Relaxed structures: R-3m KHoS2(0001) on Cmcm Ta3N5(001)

6 cells of KHoS2(0001) on 4 of Ta3N5(001), with [11-20] along [100]; the film is strained by −1.5% and −3.1% in the plane and +1.7% along its normal. The learned potential PET-MAD placed the film on the substrate, for up to three pairs of terminations. DFT then relaxed up to 6 Å on each side of the interface, with the rest of the substrate held and the rest of the film rigid, and the same atoms of each slab alone.

The strained slab of R-3m KHoS2(0001) alone (18 Ho, 18 K and 36 S atoms), relaxed in r2SCAN+rVV10:
72
Lattice="3.874 0 0 0 20.4808 0 0 0 35.84" pbc="T T F"
K 0.021 4.96 7.166
K 0.021 11.786 7.165
K 0.021 18.615 7.165
S 0.02 0.379 9.026
S 1.957 3.782 9.009
S 0.02 7.206 9.025
S 1.958 10.609 9.009
S 0.021 14.032 9.025
S 1.958 17.436 9.008
Ho 0.02 2.618 10.518
Ho 1.957 6.072 10.545
Ho 0.02 9.445 10.518
Ho 1.958 12.899 10.544
Ho 0.021 16.272 10.517
Ho 1.957 19.726 10.545
S 1.957 1.505 12.046
S 0.02 4.895 12.041
S 1.957 8.332 12.046
S 0.02 11.722 12.041
S 1.957 15.159 12.045
S 0.02 18.548 12.041
K 0.019 0.34 14.223
K 1.956 3.753 14.223
K 0.019 7.167 14.223
K 1.956 10.58 14.223
K 0.019 13.993 14.223
K 1.956 17.407 14.223
S 0.019 2.62 16.409
S 1.956 6.034 16.409
S 0.019 9.447 16.409
S 1.956 12.861 16.409
S 0.019 16.274 16.409
S 1.956 19.688 16.409
Ho 1.957 1.478 17.923
Ho 0.02 4.891 17.923
Ho 1.957 8.305 17.923
Ho 0.02 11.718 17.923
Ho 1.957 15.132 17.923
Ho 0.02 18.545 17.923
S 0.02 0.334 19.437
S 1.957 3.748 19.437
S 0.02 7.161 19.437
S 1.957 10.575 19.437
S 0.02 13.988 19.437
S 1.957 17.401 19.437
K 0.019 2.615 21.621
K 1.956 6.029 21.621
K 0.019 9.442 21.621
K 1.956 12.856 21.621
K 0.019 16.269 21.621
K 1.956 19.683 21.621
S 1.956 1.454 23.772
S 0.019 4.894 23.776
S 1.956 8.281 23.772
S 0.019 11.721 23.776
S 1.956 15.108 23.772
S 0.019 18.548 23.776
Ho 0.018 0.335 25.326
Ho 1.955 3.715 25.296
Ho 0.018 7.161 25.326
Ho 1.955 10.542 25.296
Ho 0.018 13.988 25.326
Ho 1.955 17.369 25.296
S 0.021 2.584 26.826
S 0.021 9.411 26.826
S 0.021 16.238 26.826
S 1.956 6.003 26.853
S 1.956 12.831 26.853
S 1.956 19.657 26.853
K 0.022 4.823 28.728
K 0.022 11.65 28.728
K 0.022 18.477 28.728
